Relaxed surfaces of NiRhSb2Te2 (P21)

Miller indices refer to the conventional cell with roughly a = 6.4 Å, b = 6.4 Å, c = 6.4 Å, beta = 90.1°. A slab's termination, or an adsorbate's site, needn't be the most stable one. Unless it was free, the lattice is the bulk crystal's, which may come from another functional.

A (001) slab with C added as an adsorbate (1 C, 4 Ni, 4 Rh, 8 Sb and 8 Te atoms), relaxed in RPBE with the first 16 atoms held:
25
Lattice="6.4656 0 0 0 6.4986 0 0 0 25.7772" pbc="T T F"
Te 2.33 2.301 5.942
Sb 0.969 5.409 6.046
Rh 3.208 6.479 6.932
Ni 0.095 3.197 7.007
Te 5.705 0.804 7.479
Sb 4.096 4.024 7.512
Sb 2.422 0.929 9.208
Te 0.894 4.215 9.227
Ni 0.053 0.09 10.028
Rh 3.302 3.316 10.01
Sb 5.712 2.467 10.838
Te 4.139 5.759 10.82
Sb 0.872 5.716 12.439
Te 2.445 2.51 12.457
Ni 0.065 3.339 13.249
Rh 3.282 0.066 13.267
Te 5.701 1.006 13.996
Sb 4.224 4.226 14.147
Sb 2.393 0.846 15.741
Te 0.906 3.955 15.691
C 0.031 0.614 16.026
Rh 3.399 3.282 16.446
Ni 5.551 5.506 16.394
Sb 5.688 2.235 17.346
Te 3.486 5.621 17.803

A (001) slab with C added as an adsorbate (1 C, 4 Ni, 4 Rh, 8 Sb and 8 Te atoms), relaxed in RPBE with the first 16 atoms held:
25
Lattice="6.4656 0 0 0 6.4986 0 0 0 25.7772" pbc="T T F"
Te 2.33 2.301 5.942
Sb 0.969 5.409 6.046
Rh 3.208 6.479 6.932
Ni 0.095 3.197 7.007
Te 5.705 0.804 7.479
Sb 4.096 4.024 7.512
Sb 2.422 0.929 9.208
Te 0.894 4.215 9.227
Ni 0.053 0.09 10.028
Rh 3.302 3.316 10.01
Sb 5.712 2.467 10.838
Te 4.139 5.759 10.82
Sb 0.872 5.716 12.439
Te 2.445 2.51 12.457
Ni 0.065 3.339 13.249
Rh 3.282 0.066 13.267
Te 5.697 0.98 14.014
Sb 4.108 4.182 14.155
Sb 2.442 0.895 15.647
Te 0.712 4.078 15.791
Ni 0.086 0.066 16.208
Rh 3.202 3.3 16.442
C 5.171 0.153 17.323
Sb 5.333 2.283 17.707
Te 3.437 5.575 17.773

A (001) slab with C added as an adsorbate (1 C, 4 Ni, 4 Rh, 8 Sb and 8 Te atoms), relaxed in RPBE with the first 16 atoms held:
25
Lattice="6.4656 0 0 0 6.4986 0 0 0 25.7772" pbc="T T F"
Te 2.33 2.301 5.942
Sb 0.969 5.409 6.046
Rh 3.208 6.479 6.932
Ni 0.095 3.197 7.007
Te 5.705 0.804 7.479
Sb 4.096 4.024 7.512
Sb 2.422 0.929 9.208
Te 0.894 4.215 9.227
Ni 0.053 0.09 10.028
Rh 3.302 3.316 10.01
Sb 5.712 2.467 10.838
Te 4.139 5.759 10.82
Sb 0.872 5.716 12.439
Te 2.445 2.51 12.457
Ni 0.065 3.339 13.249
Rh 3.282 0.066 13.267
Te 5.681 0.959 14.056
Sb 4.168 4.18 14.076
Sb 2.464 0.636 15.801
Te 0.812 4.02 15.775
Ni 6.459 6.424 16.318
Rh 3.302 3.11 16.807
Sb 5.833 2.12 17.454
Te 4.262 5.628 17.495
C 2.577 2.606 18.251

A (001) slab (4 Ni, 4 Rh, 8 Sb and 8 Te atoms), relaxed in RPBE with the first 16 atoms held:
24
Lattice="6.4656 0 0 0 6.4986 0 0 0 25.7772" pbc="T T F"
Te 2.33 2.301 5.942
Sb 0.969 5.409 6.046
Rh 3.208 6.479 6.932
Ni 0.095 3.197 7.007
Te 5.705 0.804 7.479
Sb 4.096 4.024 7.512
Sb 2.422 0.929 9.208
Te 0.894 4.215 9.227
Ni 0.053 0.09 10.028
Rh 3.302 3.316 10.01
Sb 5.712 2.467 10.838
Te 4.139 5.759 10.82
Sb 0.872 5.716 12.439
Te 2.445 2.51 12.457
Ni 0.065 3.339 13.249
Rh 3.282 0.066 13.267
Te 5.69 0.967 14.051
Sb 4.16 4.179 14.069
Sb 2.49 0.778 15.763
Te 0.879 4.058 15.8
Rh 3.378 3.232 16.346
Ni 0.025 6.45 16.268
Sb 5.617 2.165 17.234
Te 4.256 5.552 17.332

A (001) slab with CH3 added as an adsorbate (1 C, 3 H, 4 Ni, 4 Rh, 8 Sb and 8 Te atoms), relaxed in RPBE with the first 16 atoms held:
28
Lattice="6.4656 0 0 0 6.4986 0 0 0 25.7772" pbc="T T F"
Te 2.33 2.301 5.942
Sb 0.969 5.409 6.046
Rh 3.208 6.479 6.932
Ni 0.095 3.197 7.007
Te 5.705 0.804 7.479
Sb 4.096 4.024 7.512
Sb 2.422 0.929 9.208
Te 0.894 4.215 9.227
Ni 0.053 0.09 10.028
Rh 3.302 3.316 10.01
Sb 5.712 2.467 10.838
Te 4.139 5.759 10.82
Sb 0.872 5.716 12.439
Te 2.445 2.51 12.457
Ni 0.065 3.339 13.249
Rh 3.282 0.066 13.267
Te 5.7 0.946 14.012
Sb 4.173 4.19 14.06
Sb 2.54 0.828 15.804
Te 0.983 4.127 15.819
Ni 0.114 6.478 16.337
Rh 3.44 3.286 16.403
Sb 5.745 2.228 17.199
Te 4.324 5.613 17.369
C 6.268 2.597 19.313
H 0.861 2.354 19.458
H 6.069 3.644 19.567
H 5.64 1.932 19.919

A (001) slab with CH3 added as an adsorbate (1 C, 3 H, 4 Ni, 4 Rh, 8 Sb and 8 Te atoms), relaxed in RPBE with the first 16 atoms held:
28
Lattice="6.4656 0 0 0 6.4986 0 0 0 25.7772" pbc="T T F"
Te 2.33 2.301 5.942
Sb 0.969 5.409 6.046
Rh 3.208 6.479 6.932
Ni 0.095 3.197 7.007
Te 5.705 0.804 7.479
Sb 4.096 4.024 7.512
Sb 2.422 0.929 9.208
Te 0.894 4.215 9.227
Ni 0.053 0.09 10.028
Rh 3.302 3.316 10.01
Sb 5.712 2.467 10.838
Te 4.139 5.759 10.82
Sb 0.872 5.716 12.439
Te 2.445 2.51 12.457
Ni 0.065 3.339 13.249
Rh 3.282 0.066 13.267
Te 5.686 0.978 14.046
Sb 4.125 4.159 14.12
Sb 2.487 0.751 15.766
Te 0.861 4.042 15.764
Ni 6.464 6.427 16.247
Rh 3.321 3.185 16.516
Sb 5.602 2.129 17.203
Te 4.225 5.581 17.391
C 2.596 2.828 18.547
H 2.239 1.798 18.677
H 1.772 3.527 18.746
H 3.396 3.019 19.274
